Relaxed structures: P63/mmc CuScO2(11-20) on P4/nmm ThOS(001)

1 cell of CuScO2(11-20) on 4 of ThOS(001), with [1-100] along [110]; the film is strained by +0.8% and −1.4% in the plane and +0.5% along its normal. The learned potential PET-MAD placed the film on the substrate, for up to three pairs of terminations. DFT then relaxed up to 6 Å on each side of the interface, with the rest of the substrate held and the rest of the film rigid, and the same atoms of each slab alone.

The interface (24 Cu, 80 O, 32 S, 24 Sc and 32 Th atoms), relaxed in r2SCAN+rVV10:
192
Lattice="3.9669 3.9669 0 -7.9338 7.9338 0 0 0 60.48" pbc="T T F"
S -1.99 3.97 7.918
S 1.977 3.97 7.918
S -5.957 7.937 7.918
S -1.99 7.937 7.918
Th -0.001 1.981 9.047
Th -3.968 5.948 9.047
Th -0.001 5.948 9.047
Th -3.968 9.915 9.047
O -1.981 1.984 10.378
O -3.964 3.967 10.377
O 0.002 3.967 10.377
O -5.948 5.951 10.378
O -1.981 5.951 10.378
O -7.931 7.934 10.377
O -3.964 7.934 10.377
O -5.948 9.918 10.378
Th -1.983 3.969 11.718
Th 1.984 3.969 11.718
Th -5.95 7.935 11.718
Th -1.983 7.935 11.718
S 0 1.983 12.805
S -3.967 5.95 12.805
S 0 5.95 12.805
S -3.967 9.917 12.805
S -1.983 3.967 14.681
S 1.983 3.967 14.681
S -5.95 7.934 14.681
S -1.983 7.934 14.681
Th 0 1.983 15.769
Th -3.967 5.95 15.769
Th 0 5.95 15.769
Th -3.967 9.917 15.769
O 0 0 17.12
O -1.983 1.983 17.12
O 1.983 1.983 17.12
O -3.967 3.967 17.12
O 0 3.967 17.12
O -5.95 5.95 17.12
O -1.983 5.95 17.12
O -3.967 7.934 17.12
Th -1.983 3.967 18.471
Th 1.983 3.967 18.471
Th -5.95 7.934 18.471
Th -1.983 7.934 18.471
S 0 1.983 19.558
S -3.967 5.95 19.558
S 0 5.95 19.558
S -3.967 9.917 19.558
S -1.983 3.967 21.434
S 1.983 3.967 21.434
S -5.95 7.934 21.434
S -1.983 7.934 21.434
Th 0 1.983 22.522
Th -3.967 5.95 22.522
Th 0 5.95 22.522
Th -3.967 9.917 22.522
O 0 0 23.873
O -1.983 1.983 23.873
O 1.983 1.983 23.873
O -3.967 3.967 23.873
O 0 3.967 23.873
O -5.95 5.95 23.873
O -1.983 5.95 23.873
O -3.967 7.934 23.873
Th -1.983 3.967 25.224
Th 1.983 3.967 25.224
Th -5.95 7.934 25.224
Th -1.983 7.934 25.224
S 0 1.983 26.311
S -3.967 5.95 26.311
S 0 5.95 26.311
S -3.967 9.917 26.311
S -1.983 3.967 28.187
S 1.983 3.967 28.187
S -5.95 7.934 28.187
S -1.983 7.934 28.187
Th 0.021 2.009 29.274
Th -3.99 5.931 29.276
Th -0.016 5.937 29.268
Th -3.949 9.935 29.268
O 0.047 0.063 30.637
O 0.026 3.987 30.572
O -2.044 5.906 30.643
O -0.03 7.886 30.609
O -5.898 9.948 30.607
O -1.998 9.892 30.574
O -1.962 2.023 30.656
O -4.004 7.914 30.662
Th 2.007 3.999 31.834
Th -2.011 7.912 31.84
Th -2.043 3.934 32.145
Th -5.913 8.001 32.144
S -0.058 5.829 32.938
S -3.843 9.99 32.933
S 0.205 2.195 33.089
S -4.179 5.744 33.101
O -2.382 3.666 34.704
O -5.627 8.359 34.711
Cu -1.405 2.085 35.03
Cu -4.048 7.38 35.027
O 3.27 4.349 35.241
O -2.342 6.678 35.229
Sc -0.375 6.875 35.177
Sc -4.851 10.316 35.185
Sc -2.458 4.978 36.425
Sc -6.931 8.444 36.43
O -0.396 5.417 36.562
O -3.397 10.346 36.571
O 1.702 2.46 36.656
Cu 0.635 3.928 36.668
O -0.442 8.248 36.654
Cu -1.905 9.32 36.677
Cu -1.281 2.005 38.132
O -2.437 3.396 38.101
Cu -3.953 7.266 38.13
O -5.343 8.424 38.104
O -0.156 0.577 38.193
O -2.525 6.14 38.187
Sc -0.491 6.741 38.218
Sc -4.726 10.446 38.221
Sc -2.527 4.674 39.737
Sc -6.62 8.512 39.739
O 1.905 2.613 39.798
Cu 0.695 3.954 39.761
O -0.506 5.304 39.755
O -0.593 8.047 39.794
Cu -1.936 9.255 39.758
O -3.284 10.459 39.756
O -0.005 0.697 41.373
Cu -1.279 1.985 41.373
O -2.563 3.264 41.373
O -2.646 5.99 41.373
Sc -0.62 6.61 41.373
Cu -3.922 7.276 41.371
O -5.209 8.551 41.372
Sc -4.588 10.573 41.373
O 1.979 2.68 42.988
Cu 0.704 3.968 42.988
Sc -2.604 4.626 42.988
O -0.58 5.247 42.988
O -0.662 7.973 42.987
Sc -6.572 8.59 42.987
Cu -1.939 9.26 42.986
O -3.226 10.534 42.987
O -0.005 0.697 44.603
Cu -1.279 1.985 44.602
O -2.563 3.264 44.602
O -2.646 5.99 44.602
Sc -0.62 6.61 44.602
Cu -3.922 7.276 44.6
O -5.209 8.551 44.602
Sc -4.588 10.573 44.602
O 1.979 2.68 46.217
Cu 0.704 3.968 46.217
Sc -2.604 4.626 46.217
O -0.58 5.247 46.217
O -0.662 7.973 46.217
Sc -6.572 8.59 46.217
Cu -1.939 9.26 46.215
O -3.226 10.534 46.216
O -0.005 0.697 47.832
Cu -1.279 1.985 47.832
O -2.563 3.264 47.832
O -2.646 5.99 47.831
Sc -0.62 6.61 47.831
Cu -3.922 7.276 47.83
O -5.209 8.551 47.831
Sc -4.588 10.573 47.831
O 1.983 2.679 49.437
Sc -2.604 4.626 49.381
O -0.584 5.249 49.435
O -0.659 7.971 49.436
Sc -6.573 8.59 49.38
O -3.229 10.537 49.435
Cu 0.699 3.963 49.457
Cu -1.939 9.258 49.453
O -0.013 0.706 51.02
Cu -1.254 2.008 50.97
O -2.555 3.252 51.017
O -2.654 5.999 51.021
Cu -3.956 7.241 50.971
O -5.201 8.54 51.016
Sc -4.589 10.572 51.15
Sc -0.621 6.608 51.151
Cu 0.609 3.87 52.462
Sc -2.603 4.622 52.457
Sc -6.572 8.588 52.457
Cu -1.842 9.353 52.461
O 1.866 2.584 52.59
O -0.676 5.131 52.593
O -0.566 8.085 52.592
O -3.113 10.626 52.591

The strained slab of P63/mmc CuScO2(11-20) alone (24 Cu, 48 O and 24 Sc atoms), relaxed in r2SCAN+rVV10:
96
Lattice="3.9669 3.9669 0 -7.9338 7.9338 0 0 0 30.72" pbc="T T F"
O -0.115 0.606 6.563
O -2.654 3.151 6.563
O -2.539 6.116 6.562
O -5.083 8.656 6.563
Cu -1.397 1.866 6.678
Sc -0.613 6.617 6.704
Cu -3.797 7.399 6.678
Sc -4.581 10.581 6.704
Sc -2.597 4.634 7.993
Sc -6.566 8.599 7.994
O 1.978 2.7 8.142
O -0.562 5.243 8.143
O -0.665 7.991 8.142
O -3.208 10.531 8.143
Cu 0.761 4.025 8.208
Cu -1.991 9.207 8.208
O 0.002 0.703 9.71
Cu -1.29 1.976 9.685
O -2.56 3.269 9.71
O -2.635 6 9.71
Cu -3.906 7.293 9.687
O -5.201 8.562 9.711
Sc -0.614 6.618 9.778
Sc -4.583 10.583 9.778
O 1.981 2.693 11.339
Cu 0.71 3.975 11.335
Sc -2.598 4.636 11.306
O -0.571 5.248 11.339
O -0.658 7.988 11.338
Sc -6.568 8.6 11.306
Cu -1.942 9.257 11.335
O -3.212 10.54 11.339
O 0.002 0.706 12.938
Cu -1.273 1.993 12.938
O -2.557 3.272 12.938
O -2.639 5.998 12.937
Sc -0.613 6.619 12.937
Cu -3.916 7.285 12.936
O -5.202 8.559 12.937
Sc -4.582 10.582 12.937
O 1.985 2.689 14.553
Cu 0.711 3.977 14.552
Sc -2.597 4.635 14.552
O -0.573 5.256 14.552
O -0.656 7.982 14.552
Sc -6.565 8.599 14.552
Cu -1.932 9.268 14.55
O -3.219 10.543 14.551
O 0.002 0.706 16.167
Cu -1.273 1.993 16.167
O -2.557 3.272 16.167
O -2.639 5.998 16.166
Sc -0.613 6.619 16.167
Cu -3.916 7.285 16.165
O -5.202 8.559 16.166
Sc -4.582 10.582 16.166
O 1.985 2.689 17.782
Cu 0.711 3.977 17.781
Sc -2.597 4.635 17.781
O -0.573 5.256 17.781
O -0.656 7.982 17.781
Sc -6.565 8.599 17.781
Cu -1.932 9.268 17.779
O -3.219 10.543 17.781
O 0.002 0.706 19.396
Cu -1.273 1.993 19.396
O -2.557 3.272 19.396
O -2.639 5.998 19.396
Sc -0.613 6.619 19.396
Cu -3.916 7.285 19.394
O -5.202 8.559 19.395
Sc -4.582 10.582 19.396
Sc -2.598 4.635 20.945
Sc -6.566 8.599 20.945
O 1.989 2.687 21.001
Cu 0.706 3.971 21.021
O -0.578 5.258 21
O -0.652 7.98 21
Cu -1.932 9.266 21.018
O -3.222 10.545 20.999
Cu -1.248 2.017 22.535
Cu -3.949 7.249 22.536
O -0.007 0.715 22.584
O -2.549 3.26 22.581
O -2.647 6.008 22.585
O -5.194 8.549 22.581
Sc -0.614 6.617 22.715
Sc -4.583 10.581 22.714
Cu 0.615 3.879 24.027
Sc -2.597 4.631 24.021
Sc -6.565 8.596 24.021
Cu -1.836 9.361 24.025
O 1.873 2.592 24.155
O -0.669 5.14 24.158
O -0.559 8.094 24.157
O -3.106 10.635 24.155
